Relaxed surfaces of Cs3Ta18W12Sn2Sb4 (C2/m)

Miller indices refer to the conventional cell with roughly a = 9.4 Å, b = 6.4 Å, c = 27.8 Å, beta = 95.2°. A slab's termination, or an adsorbate's site, needn't be the most stable one. Unless it was free, the lattice is the bulk crystal's, which may come from another functional.

A (001) slab (6 Cs, 8 Sb, 4 Sn, 36 Ta and 24 W atoms), relaxed in r2SCAN+rVV10 with the first 64 atoms held:
78
Lattice="-2.0956 5.2886 0 -9.2818 -5.2886 0 0 0 44.1546" pbc="T T F"
Sn -6.556 -3.275 14.126
Sn -2.963 2.013 14.126
Ta -9.401 -3.275 14.153
Ta -10.448 -0.632 14.173
Ta -7.604 -0.631 14.153
Ta -4.759 -0.632 14.173
Ta -1.915 -0.631 14.153
Ta -5.808 2.013 14.153
W -8.491 -1.961 16.416
W -6.716 0.698 16.415
W -1.027 0.698 16.415
W -4.898 3.328 16.416
Ta -5.651 -1.942 16.54
Ta -9.558 0.68 16.54
Ta -3.869 0.68 16.54
Ta -2.057 3.346 16.54
Ta -9.399 -3.276 18.706
W -6.552 -3.278 18.718
W -10.448 -0.631 18.731
Ta -7.603 -0.632 18.706
W -4.759 -0.631 18.731
Ta -1.914 -0.632 18.706
Ta -5.806 2.012 18.706
W -2.959 2.011 18.718
W -8.497 -1.957 20.953
Ta -5.654 -1.954 20.961
Ta -9.548 0.688 20.961
W -6.705 0.69 20.96
Ta -3.859 0.688 20.961
W -1.016 0.69 20.96
W -4.904 3.332 20.953
Ta -2.061 3.335 20.961
Ta -9.397 -3.28 23.194
W -6.554 -3.277 23.202
W -10.442 -0.636 23.195
Ta -7.599 -0.633 23.194
W -4.753 -0.636 23.195
Ta -1.91 -0.633 23.194
Ta -5.804 2.009 23.194
W -2.961 2.012 23.202
W -8.499 -1.956 25.437
Ta -5.652 -1.957 25.449
Ta -9.544 0.687 25.449
W -6.699 0.686 25.423
Ta -3.855 0.687 25.449
W -1.01 0.686 25.423
W -4.906 3.333 25.437
Ta -2.059 3.331 25.449
Ta -9.401 -3.291 27.615
Ta -7.589 -0.625 27.615
Ta -1.901 -0.625 27.615
Ta -5.808 1.997 27.615
W -6.56 -3.273 27.739
W -10.431 -0.643 27.739
W -4.743 -0.643 27.739
W -2.967 2.016 27.739
Sn -8.495 -1.958 30.029
Ta -5.651 -1.958 30.002
Ta -9.543 0.686 30.002
Ta -6.699 0.686 29.982
Ta -3.854 0.686 30.002
Ta -1.01 0.686 29.982
Sn -4.902 3.33 30.029
Ta -2.057 3.33 30.002
Cs -4.759 -0.634 8.226
Cs -6.69 -3.458 10.361
Cs -2.831 2.196 10.36
Sb -3.482 -1.506 11.843
Sb -6.039 0.245 11.843
Sb -9.143 -1.508 11.868
Sb -0.378 0.246 11.868
Sb -11.108 -0.19 32.312
Sb -5.391 -0.191 32.287
Sb -8.004 1.562 32.287
Sb -2.287 1.561 32.312
Cs -8.361 -1.776 33.793
Cs -5.034 3.147 33.794
Cs -1.011 0.688 35.929

A (001) slab (3 Cs, 4 Sb, 2 Sn, 18 Ta and 12 W atoms), relaxed in r2SCAN+rVV10 with the first 28 atoms held:
39
Lattice="5.6887 0 0 -2.0956 5.2886 0 0 0 41.7935" pbc="T T F"
W 2.757 1.992 14.055
W -1.156 4.65 14.054
Ta -0.091 2.01 14.178
Ta 1.69 4.633 14.178
Ta 1.849 0.676 16.345
Ta 3.645 3.321 16.345
W 4.696 0.675 16.357
W 0.8 3.321 16.37
Ta -0.095 1.999 18.599
W 2.751 1.996 18.592
W -1.146 4.643 18.598
Ta 1.7 4.64 18.599
Ta 1.851 0.673 20.833
W 4.694 0.676 20.84
W 0.806 3.317 20.834
Ta 3.649 3.32 20.833
Ta -0.093 1.995 23.088
W 2.749 1.997 23.076
W -1.14 4.639 23.062
Ta 1.704 4.64 23.088
Ta 1.847 0.661 25.254
Ta 3.659 3.328 25.254
W 4.688 0.68 25.377
W 0.817 3.31 25.378
Ta -0.091 1.994 27.641
Ta -1.14 4.639 27.62
Ta 1.705 4.639 27.641
Sn 2.753 1.994 27.668
Cs 4.691 0.678 7.892
Sb 2.086 2.448 9.489
Sb -0.488 4.197 9.488
Sn 4.692 0.677 11.726
Ta 1.848 0.677 11.805
Ta 0.799 3.322 11.803
Ta 3.644 3.321 11.805
Sb 5.368 0.218 29.944
Sb 0.14 3.77 29.944
Cs 2.754 1.994 31.288
Cs -1.14 4.639 33.75

A (11-1) slab (9 Cs, 12 Sb, 6 Sn, 54 Ta and 36 W atoms), relaxed in r2SCAN+rVV10:
117
Lattice="5.6887 0 0 -0.1294 28.0545 0 0 0 31.8193" pbc="T T F"
Cs 5.014 19.576 6.273
Cs 4.88 11.565 8.004
W 2.345 23.103 8.333
Ta 5.166 23.24 8.294
Sn 4.071 7.64 8.484
Ta 3.324 1.797 8.819
Sb 2.18 18.684 8.789
W 0.467 1.79 8.851
Ta 1.317 8.125 9.102
W 0.403 25.471 9.234
Ta 3.252 25.454 9.206
Ta 0.807 21.06 9.537
Ta 3.623 21.052 9.595
Ta 1.488 4.111 9.703
W 4.337 4.126 9.694
Sb 2.081 10.697 9.968
Ta 1.426 27.752 10.215
W 4.282 27.755 10.18
Sb 5.213 18.686 10.349
W 2.525 6.437 10.64
Ta 5.382 6.411 10.696
W 4.34 23.311 10.77
Ta 1.491 23.387 10.766
W 2.476 2.066 11.261
Ta 5.316 2.061 11.282
Ta 3.559 8.793 11.527
Ta 0.75 8.864 11.648
W 2.374 25.685 11.776
Ta 5.212 25.685 11.791
Sb 5.091 11.232 12.049
Ta 5.331 21.052 12.218
W 0.599 4.426 12.282
Ta 3.447 4.446 12.282
Cs 2.533 17.391 12.341
Sn 2.491 21.042 12.26
W 0.448 28.037 12.823
Ta 3.289 28.039 12.838
Ta 1.549 6.772 13.32
W 4.378 6.908 13.278
Cs 2.308 12.936 13.268
W 0.484 23.474 13.347
Ta 3.317 23.606 13.377
Ta 1.519 2.374 13.854
W 4.363 2.373 13.858
Sn 2.534 9.371 14.211
Sb 5.57 18.943 14.249
Ta 5.373 9.346 14.28
Ta 1.389 25.921 14.377
W 4.235 25.949 14.378
W 2.464 4.785 14.866
Ta 5.309 4.789 14.866
Ta 1.395 21.359 14.908
Ta 4.251 21.356 14.884
W 2.453 0.285 15.4
Ta 5.298 0.287 15.397
Sb 5.618 11.868 15.756
Ta 3.391 7.15 15.911
W 0.548 7.264 15.866
Cs 4.277 15.518 15.91
Ta 5.163 23.885 15.908
W 2.318 23.771 15.953
Sb 2.936 19.167 16.063
W 0.542 2.696 16.42
Ta 3.385 2.693 16.423
Ta 1.471 9.676 16.911
Ta 4.303 9.68 16.935
W 0.401 26.25 16.953
Ta 3.245 26.247 16.953
Ta 1.476 5.114 17.442
W 4.319 5.086 17.441
Ta 3.181 21.689 17.54
Sb 2.984 12.092 17.57
Sn 0.332 21.664 17.609
Ta 1.476 0.607 17.965
W 4.32 0.608 17.962
Ta 5.237 7.429 18.443
W 2.382 7.561 18.472
W 4.176 24.127 18.542
Ta 1.317 24.264 18.499
Cs 0.557 18.099 18.551
W 2.418 2.998 18.996
Ta 5.265 2.996 18.982
Cs 0.333 13.644 19.479
W 2.266 26.609 19.537
Ta 5.107 26.59 19.538
Sn 0.374 9.993 19.559
Ta 3.223 9.983 19.601
Sb 3.463 19.803 19.771
Ta 3.342 5.35 20.028
W 0.492 5.35 20.044
Ta 2.115 22.172 20.172
Ta 4.995 22.242 20.292
Ta 3.368 0.92 20.537
W 0.519 0.914 20.558
W 4.215 7.724 21.05
Ta 1.375 7.648 21.053
Ta 3.172 24.624 21.123
W 0.34 24.598 21.179
Sb 3.341 12.349 21.47
Ta 1.44 3.283 21.605
W 4.272 3.28 21.64
Sb 0.784 20.338 21.851
Ta 1.377 26.924 22.116
W 4.217 26.909 22.125
Ta 4.932 9.983 22.224
Ta 2.058 9.975 22.282
W 2.462 5.564 22.586
Ta 5.303 5.581 22.613
Ta 1.549 22.91 22.717
W 2.528 1.19 22.969
Ta 5.359 1.183 23.001
Sb 0.686 12.351 23.03
Sn 4.484 23.395 23.335
Ta 3.388 7.795 23.525
W 0.521 7.932 23.486
Cs 3.674 19.47 23.815
Cs 3.54 11.459 25.546

A (110) slab (6 Cs, 8 Sb, 4 Sn, 36 Ta and 24 W atoms), relaxed in r2SCAN+rVV10 with the first 28 atoms held:
78
Lattice="5.6887 0 0 1.9663 27.8068 0 0 0 26.7308" pbc="T T F"
Ta 3.542 19.479 11.607
Ta 6.386 19.499 11.609
Ta 3.541 24.026 11.827
W 6.386 24.052 11.828
Ta 1.57 0.703 12.043
W 4.414 0.703 12.046
Sb 5.074 9.822 12.036
Ta 1.561 5.119 12.248
W 4.403 5.242 12.272
Sb 5.104 17.14 12.367
W 4.429 21.675 13.045
Ta 1.589 21.8 13.032
W 4.435 26.207 13.258
Ta 7.281 26.215 13.256
W 2.471 2.879 13.473
Ta 5.313 2.891 13.475
Ta 5.311 7.439 13.695
Sn 2.467 7.466 13.696
Cs 2.465 11.036 13.869
Cs 2.496 15.754 14.074
Sn 2.494 19.325 14.247
Ta 5.339 19.352 14.249
W 2.49 23.911 14.471
Ta 5.337 23.899 14.468
W 0.526 0.583 14.685
Ta 3.369 0.576 14.688
Ta 3.373 4.991 14.911
W 0.532 5.115 14.899
Cs 4.847 10.553 7.689
Sn 4.073 6.941 7.789
Cs 4.845 16.752 8.008
Ta 1.449 3.049 8.409
W 4.331 3.079 8.444
Ta 1.312 7.277 8.46
Sn 4.144 20.324 8.469
Ta 7.074 19.96 9.05
W 4.363 24.142 9.388
Ta 7.185 24.157 9.355
W 2.444 0.807 9.463
Ta 5.304 0.793 9.46
W 2.522 5.282 9.603
Ta 5.384 5.244 9.654
Sb 2.079 9.68 9.847
Sb 2.068 17.432 10.237
W 2.566 21.834 10.394
Ta 5.424 21.889 10.444
W 2.611 26.339 10.594
Ta 5.444 26.346 10.633
W 0.611 2.964 10.867
Ta 3.464 2.991 10.877
Cs 6.294 13.518 10.854
Ta 3.55 7.468 10.96
Ta 0.722 7.522 11.075
W 6.246 21.608 15.659
Ta 3.415 21.698 15.662
Sb 5.432 9.63 15.828
Ta 3.461 26.104 15.852
W 6.308 26.112 15.868
Ta 1.488 2.747 16.096
W 4.335 2.727 16.127
Sb 5.454 16.979 16.174
Ta 1.287 7.202 16.346
Ta 4.094 7.205 16.384
Ta 4.119 19.362 16.931
Ta 6.994 19.373 16.873
W 4.394 23.846 17.117
Ta 7.232 23.814 17.082
W 2.5 0.47 17.268
Ta 5.339 0.485 17.269
W 2.529 4.957 17.335
Sb 2.718 9.519 17.307
Ta 5.412 4.851 17.393
Sb 2.743 16.978 17.65
Cs 5.202 13.155 17.909
W 2.578 21.473 18.086
Ta 5.458 21.587 18.16
W 2.602 26.03 18.283
Ta 5.453 26.038 18.322

A (20-1) slab (9 Cs, 12 Sb, 6 Sn, 54 Ta and 36 W atoms), relaxed in r2SCAN+rVV10 with the first 42 atoms held:
117
Lattice="6.3937 0 0 3.1969 27.8721 0 0 0 30.2309" pbc="T T F"
Cs 3.197 17.27 12.663
Cs 6.394 14.919 12.879
Cs 3.197 12.567 13.095
Sn 3.197 9.005 13.392
Ta 6.394 8.958 13.395
Ta 1.585 6.6 13.593
Ta 4.809 6.6 13.593
W 3.197 4.429 13.77
W 6.394 4.415 13.776
Ta 1.597 2.194 13.959
Ta 4.797 2.194 13.959
Sb 6.394 18.697 14.101
W 3.197 27.839 14.141
W 6.394 27.833 14.147
Ta 4.795 25.593 14.33
Ta 7.992 25.593 14.33
W 3.197 23.309 14.508
W 6.394 23.312 14.533
Sb 6.394 11.401 14.75
Ta 4.795 21.056 14.709
Ta 7.992 21.056 14.709
Ta 1.598 9.175 15.738
Ta 4.795 9.175 15.738
Sb 3.197 18.83 15.697
W 3.197 6.918 15.914
W 6.394 6.921 15.939
Ta 1.599 4.638 16.117
Ta 4.795 4.638 16.117
W 3.197 2.398 16.3
W 6.394 2.392 16.306
Sb 3.197 11.533 16.346
Ta 1.597 0.165 16.488
Ta 4.797 0.165 16.488
W 3.197 25.815 16.671
W 6.394 25.802 16.677
Ta 4.782 23.631 16.854
Ta 8.005 23.631 16.854
Sn 6.394 21.225 17.055
Ta 3.197 21.273 17.052
Cs 6.394 17.663 17.352
Cs 3.197 15.312 17.568
Cs 6.394 12.96 17.784
Cs 6.394 11.692 7.817
Cs 3.197 15.375 8.438
Sn 6.394 8.262 8.561
Ta 3.197 8.306 8.737
Ta 1.618 6.01 9.019
Ta 4.776 6.01 9.019
Sb 3.197 18.914 8.96
W 3.197 3.921 9.223
W 6.394 3.933 9.223
Ta 1.598 1.756 9.407
Ta 4.796 1.756 9.407
W 3.197 27.448 9.594
W 6.394 27.465 9.587
Sb 3.197 10.918 9.692
Ta 4.799 25.285 9.754
Ta 7.988 25.285 9.754
Ta 4.814 20.997 9.948
Ta 7.973 20.997 9.948
W 3.197 23.147 9.899
W 6.394 23.127 9.918
Sb 6.394 18.61 10.235
Ta 1.633 8.747 10.959
Ta 4.761 8.747 10.959
W 6.394 6.469 11.244
W 3.197 6.46 11.269
Sb 6.394 11.083 11.448
Ta 1.594 4.21 11.495
Ta 4.8 4.21 11.495
W 3.197 1.977 11.673
W 6.394 1.985 11.664
Ta 4.794 27.64 11.861
Ta 7.993 27.64 11.861
W 3.197 25.413 12.033
W 6.394 25.436 12.04
Ta 4.804 23.235 12.211
Ta 7.984 23.235 12.211
Sn 3.197 20.803 12.323
Ta 6.394 20.843 12.253
Sn 6.394 9.411 18.118
Ta 1.603 6.983 18.235
Ta 4.79 6.983 18.235
Ta 3.197 9.359 18.187
W 3.197 4.791 18.409
W 6.394 4.811 18.418
Ta 1.598 2.587 18.587
Ta 4.796 2.587 18.587
W 3.197 0.379 18.775
W 6.394 0.371 18.784
Sb 3.197 19.149 18.987
Ta 4.791 26.017 18.953
Ta 7.996 26.017 18.953
W 3.197 23.76 19.202
W 6.394 23.771 19.177
Ta 4.821 21.492 19.48
Ta 7.967 21.492 19.48
Sb 3.197 11.609 20.161
W 3.197 7.103 20.525
Ta 1.622 9.221 20.497
Ta 4.772 9.221 20.497
W 6.394 7.071 20.557
Ta 1.605 4.94 20.699
Ta 4.789 4.94 20.699
Sb 6.394 19.347 20.699
W 3.197 2.758 20.861
W 6.394 2.779 20.851
Ta 1.598 0.595 21.041
Ta 4.796 0.595 21.041
W 3.197 26.289 21.224
W 6.394 26.298 21.226
Sb 6.394 11.41 21.285
Ta 4.808 24.208 21.429
Ta 7.979 24.208 21.429
Ta 6.394 21.917 21.71
Sn 3.197 21.933 21.896
Cs 3.197 18.265 22.565

A (110) slab (6 Cs, 8 Sb, 4 Sn, 36 Ta and 24 W atoms), relaxed in r2SCAN+rVV10 with the first 30 atoms held:
78
Lattice="5.6887 0 0 1.9663 27.8068 0 0 0 26.7395" pbc="T T F"
Ta 1.57 0.703 11.442
W 4.414 0.703 11.444
Sb 5.074 9.822 11.434
Ta 1.561 5.119 11.646
W 4.403 5.242 11.67
Sb 5.104 17.14 11.765
W 4.429 21.675 12.443
Ta 1.589 21.8 12.43
W 4.435 26.207 12.656
Ta 7.281 26.215 12.654
W 2.471 2.879 12.871
Ta 5.313 2.891 12.873
Ta 5.311 7.439 13.093
Sn 2.467 7.466 13.094
Cs 2.465 11.036 13.267
Cs 2.496 15.754 13.473
Sn 2.494 19.325 13.646
Ta 5.339 19.352 13.647
W 2.49 23.911 13.869
Ta 5.337 23.899 13.866
W 0.526 0.583 14.083
Ta 3.369 0.576 14.086
Ta 3.373 4.991 14.31
W 0.532 5.115 14.297
Sb 5.545 9.651 14.974
W 6.247 21.548 15.07
Ta 3.4 21.672 15.093
Sb 5.576 16.968 15.305
Ta 3.391 26.088 15.298
W 6.236 26.087 15.295
Cs 4.968 8.959 7.173
Cs 4.959 16.265 7.933
Sn 4.115 20.283 7.852
Ta 7.028 19.985 8.455
W 4.299 24.143 8.787
Ta 7.116 24.17 8.752
W 2.347 0.836 8.993
Ta 5.183 0.83 8.958
Ta 5.176 5.238 9.173
W 2.358 5.36 9.222
Sb 2.127 9.827 9.694
Sb 2.152 17.527 9.659
W 2.545 21.877 9.775
Ta 5.4 21.914 9.832
Ta 5.403 26.345 10.037
W 2.567 26.355 9.987
W 0.595 2.975 10.217
Ta 3.444 3.005 10.248
Ta 3.619 7.445 10.449
Ta 0.798 7.47 10.425
Ta 6.435 19.522 11.043
Ta 3.588 19.602 10.953
Ta 3.493 24.049 11.246
W 6.336 24.063 11.237
Ta 1.468 2.741 15.494
W 4.314 2.728 15.502
Ta 4.215 7.268 15.696
Ta 1.373 7.188 15.787
Ta 4.163 19.32 16.314
Ta 7.031 19.345 16.291
W 4.366 23.816 16.523
Ta 7.206 23.786 16.492
Ta 5.247 0.445 16.703
W 2.394 0.436 16.752
Ta 5.25 4.877 16.908
W 2.416 4.914 16.965
Sb 2.834 16.963 17.045
Sb 2.809 9.264 17.08
W 2.603 21.43 17.517
Ta 5.474 21.553 17.567
W 2.614 25.954 17.746
Ta 5.467 25.96 17.781
W 0.662 2.647 17.952
Ta 3.534 2.62 17.987
Ta 3.622 6.805 18.285
Cs 5.691 10.526 18.807
Sn 0.846 6.508 18.888
Cs 5.682 17.831 19.567

A (100) slab (9 Cs, 12 Sb, 6 Sn, 54 Ta and 36 W atoms), relaxed in r2SCAN+rVV10 with the first 44 atoms held:
117
Lattice="6.3937 0 0 0 27.8762 0 0 0 30.2625" pbc="T T F"
Sn 0 7.22 12.389
Ta 3.197 7.173 12.384
Cs 0 10.781 12.696
Cs 3.197 13.136 12.878
Cs 0 15.49 13.061
Sn 0 19.051 13.368
Ta 3.197 19.098 13.373
Ta 1.612 21.456 13.574
Ta 4.782 21.456 13.574
W 0 23.626 13.764
W 3.197 23.64 13.761
Ta 1.6 25.861 13.954
Ta 4.794 25.861 13.954
W 0 0.218 14.145
W 3.197 0.211 14.149
Sb 3.197 9.353 14.131
Ta 1.598 2.456 14.341
Ta 4.795 2.456 14.341
W 0 4.739 14.524
W 3.197 4.737 14.549
Ta 1.598 6.992 14.731
Ta 4.795 6.992 14.731
Sb 3.197 16.655 14.718
Sb 0 9.215 15.726
Ta 1.598 18.877 15.714
Ta 4.795 18.877 15.714
W 0 21.133 15.896
W 3.197 21.131 15.921
Ta 1.599 23.414 16.104
Ta 4.795 23.414 16.104
Sb 0 16.517 16.314
W 0 25.659 16.296
W 3.197 25.652 16.3
Ta 1.597 0.009 16.491
Ta 4.797 0.009 16.491
W 0 2.23 16.684
W 3.197 2.244 16.681
Ta 1.585 4.414 16.871
Ta 4.809 4.414 16.871
Ta 0 6.772 17.072
Sn 3.197 6.819 17.077
Cs 3.197 10.38 17.384
Cs 0 12.734 17.567
Cs 3.197 15.088 17.749
Cs 3.197 16.374 7.789
Cs 0 12.635 8.473
Sn 3.197 19.808 8.546
Ta 0 19.769 8.719
Sb 0 9.089 8.972
Ta 1.582 22.063 9
Ta 4.812 22.063 9
W 0 24.142 9.21
W 3.197 24.14 9.214
Ta 1.591 26.311 9.401
Ta 4.803 26.311 9.401
W 0 0.599 9.606
W 3.197 0.609 9.576
Sb 0 17.151 9.66
Ta 1.602 2.777 9.762
Ta 4.792 2.777 9.762
W 0 4.92 9.918
W 3.197 4.928 9.962
Ta 1.622 7.067 10.022
Ta 4.772 7.067 10.022
Sb 3.197 9.431 10.364
Ta 1.564 19.315 10.936
Ta 4.829 19.315 10.936
W 3.197 21.594 11.224
W 0 21.603 11.253
Sb 3.197 16.975 11.423
Ta 1.602 23.85 11.485
Ta 4.792 23.85 11.485
W 0 26.078 11.667
W 3.197 26.079 11.659
Ta 1.6 0.412 11.863
Ta 4.794 0.412 11.863
W 0 2.633 12.04
W 3.197 2.61 12.053
Ta 1.604 4.801 12.237
Ta 4.789 4.801 12.237
Sn 3.197 18.634 18.096
Ta 0 18.687 18.165
Ta 1.595 21.063 18.217
Ta 4.799 21.063 18.217
W 3.197 23.233 18.408
W 0 23.254 18.395
Ta 1.597 25.457 18.582
Ta 4.797 25.457 18.582
W 0 27.668 18.786
W 3.197 27.669 18.777
Ta 1.596 2.021 18.96
Ta 4.798 2.021 18.96
Sb 0 8.892 19.006
W 0 4.278 19.218
W 3.197 4.267 19.192
Ta 1.624 6.547 19.5
Ta 4.77 6.547 19.5
Sb 0 16.431 20.128
Ta 1.57 18.82 20.477
Ta 4.824 18.82 20.477
W 0 20.945 20.494
W 3.197 20.964 20.549
Sb 3.197 8.686 20.73
Ta 1.593 23.098 20.689
Ta 4.801 23.098 20.689
W 3.197 25.272 20.834
W 0 25.267 20.869
Ta 1.606 27.441 21.043
Ta 4.788 27.441 21.043
W 0 1.737 21.228
W 3.197 1.74 21.236
Sb 3.197 16.635 21.249
Ta 1.609 3.819 21.445
Ta 4.785 3.819 21.445
Ta 3.197 6.108 21.725
Sn 0 6.097 21.908
Cs 0 9.764 22.585

A (110) slab (6 Cs, 8 Sb, 4 Sn, 36 Ta and 24 W atoms), relaxed in r2SCAN+rVV10 with the first 29 atoms held:
78
Lattice="5.6887 0 0 1.9663 27.8068 0 0 0 26.7339" pbc="T T F"
Cs 6.373 13.522 11.547
Ta 3.542 19.479 11.824
Ta 6.386 19.499 11.826
Ta 3.541 24.026 12.044
W 6.386 24.052 12.045
Ta 1.57 0.703 12.26
W 4.414 0.703 12.263
Sb 5.074 9.822 12.253
Ta 1.561 5.119 12.465
W 4.403 5.242 12.489
Sb 5.104 17.14 12.584
Ta 1.589 21.8 13.249
W 4.429 21.675 13.261
W 4.435 26.207 13.475
Ta 7.281 26.215 13.473
W 2.471 2.879 13.689
Ta 5.313 2.891 13.692
Ta 5.311 7.439 13.911
Sn 2.467 7.466 13.913
Cs 2.465 11.036 14.086
Cs 2.496 15.754 14.291
Sn 2.494 19.325 14.464
Ta 5.339 19.352 14.465
W 2.49 23.911 14.688
Ta 5.337 23.899 14.685
W 0.526 0.583 14.902
Ta 3.369 0.576 14.904
Ta 3.373 4.991 15.128
W 0.532 5.115 15.116
Sn 4.064 6.933 7.989
Cs 4.864 10.582 7.96
Cs 4.85 16.721 8.279
Ta 3.432 26.395 8.407
W 6.291 26.38 8.446
Ta 1.397 3.108 8.586
W 4.269 3.138 8.621
Ta 1.303 7.287 8.68
Sn 4.155 20.336 8.684
Ta 7.087 19.97 9.278
W 4.421 24.138 9.466
Ta 7.27 24.138 9.477
W 2.525 0.813 9.6
Ta 5.361 0.807 9.645
W 2.513 5.29 9.825
Ta 5.375 5.257 9.882
Sb 2.089 9.68 10.062
Sb 2.067 17.432 10.454
W 2.58 21.838 10.615
Ta 5.438 21.907 10.659
W 2.574 26.325 10.859
Ta 5.416 26.328 10.876
W 0.617 2.972 11.062
Ta 3.463 2.987 11.07
Ta 3.561 7.469 11.178
Ta 0.732 7.531 11.302
W 6.245 21.612 15.847
Ta 3.411 21.695 15.858
Sb 5.431 9.634 16.049
Ta 3.441 26.082 16.094
W 6.279 26.1 16.136
W 4.346 2.729 16.345
Ta 1.491 2.756 16.313
Sb 5.461 16.987 16.38
Ta 1.288 7.198 16.554
Ta 4.096 7.199 16.597
Ta 4.147 19.377 17.132
Ta 7.016 19.375 17.112
W 2.57 0.447 17.346
W 4.48 23.846 17.253
Ta 7.302 23.837 17.273
Ta 5.42 0.459 17.383
Sb 2.732 9.517 17.524
Ta 5.43 4.862 17.613
W 2.545 4.98 17.554
Sb 2.743 16.983 17.851
Cs 5.11 13.215 18.131
W 2.494 21.528 18.266
Ta 5.384 21.646 18.323

A (113) slab (9 Cs, 12 Sb, 6 Sn, 54 Ta and 36 W atoms), relaxed in r2SCAN+rVV10:
117
Lattice="5.6887 0 0 2.5644 32.6701 0 0 0 29.0419" pbc="T T F"
Sb 5.823 20.186 7.026
Cs 3.066 17.951 7.349
Ta 4.288 22.312 8.168
Ta 7.126 22.269 8.155
Sb 4.285 8.888 8.324
W 3.199 24.719 8.525
Ta 6.027 24.763 8.543
Cs 4.682 14.066 8.733
Ta 2.228 27.229 8.883
W 5.062 27.213 8.884
Sn 6.092 6.776 9.137
Ta 4.113 29.722 9.197
W 6.954 29.704 9.19
W 3.171 32.212 9.521
Ta 6.02 32.207 9.524
W 2.54 1.983 9.766
Ta 5.384 2.015 9.8
Ta 3.283 6.876 9.881
Ta 1.666 4.425 9.984
W 4.473 4.55 9.967
Sb 6.374 17.527 10.119
Sn 3.252 20.41 10.126
Ta 6.093 20.449 10.138
W 5.081 23.032 10.54
Ta 2.239 23.121 10.609
Cs 1.284 9.999 10.709
Ta 4.109 25.63 10.929
W 6.942 25.641 10.921
W 3.151 28.176 11.249
Ta 5.995 28.174 11.263
Sb 3.748 16.408 11.596
W 5.052 30.713 11.579
Ta 7.895 30.707 11.593
Ta 1.563 0.583 11.914
W 4.405 0.583 11.901
Ta 3.514 3.081 12.119
W 0.66 3.17 12.181
Ta 5.52 5.744 12.189
Sb 4.168 8.153 12.326
Ta 2.188 18.78 12.3
Ta 5.038 18.785 12.276
Ta 2.683 5.708 12.372
Cs 1.142 14.234 12.483
W 6.934 21.387 12.573
Ta 4.083 21.458 12.696
W 3.13 24.017 12.974
Ta 5.976 24.018 12.98
Ta 2.182 26.603 13.329
W 5.023 26.595 13.327
Ta 4.077 29.175 13.666
W 6.919 29.168 13.666
W 3.137 31.738 13.998
Ta 5.984 31.758 14.018
Ta 5.325 1.601 14.301
W 2.494 1.724 14.341
Sb 1.356 7.223 14.251
Ta 3.948 17.188 14.43
Cs 2.78 10.766 14.521
Sn 6.787 17.177 14.482
Ta 1.611 4.344 14.612
Sn 4.461 4.355 14.56
W 3.065 19.807 14.701
Ta 5.923 19.93 14.741
Sb 4.203 14.308 14.791
Ta 2.14 22.444 15.024
W 4.987 22.463 15.044
Ta 4.047 25.027 15.376
W 6.894 25.033 15.376
W 3.101 27.606 15.715
Ta 5.942 27.599 15.713
W 4.994 30.184 16.068
Ta 7.837 30.183 16.062
Ta 1.476 0.073 16.346
W 4.315 0.144 16.469
Cs 4.417 7.298 16.559
Ta 3.371 2.752 16.742
Sb 1.392 13.378 16.716
Ta 2.877 15.823 16.67
Ta 0.521 2.747 16.766
Ta 5.728 15.788 16.853
W 4.899 18.361 16.861
Ta 2.046 18.45 16.923
Ta 3.997 20.949 17.128
W 6.843 20.949 17.141
Sb 1.812 5.123 17.446
Ta 5.917 23.494 17.449
W 3.072 23.488 17.463
Ta 2.129 26.027 17.778
W 4.973 26.025 17.793
Ta 4.015 28.572 18.113
W 6.871 28.56 18.121
Cs 4.275 11.532 18.333
Ta 5.885 31.081 18.433
W 3.043 31.17 18.502
Sn 2.308 1.121 18.916
Ta 5.155 1.083 18.904
Sb 4.874 4.004 18.923
W 6.775 16.981 19.075
Ta 3.894 17.106 19.058
Ta 2.277 14.656 19.161
Ta 5.864 19.517 19.242
W 3.019 19.549 19.276
Ta 2.104 21.994 19.518
W 4.953 21.99 19.521
Ta 4.011 24.48 19.845
Sn 5.156 14.755 19.905
W 6.859 24.498 19.852
W 3.062 26.989 20.158
Ta 5.896 26.973 20.159
Cs 0.878 7.466 20.309
Ta 7.785 29.439 20.499
W 4.924 29.482 20.517
Sb 1.274 12.643 20.718
Ta 3.835 31.889 20.874
Ta 6.687 31.933 20.887
Cs 2.494 3.581 21.693
Sb 5.426 1.346 22.016
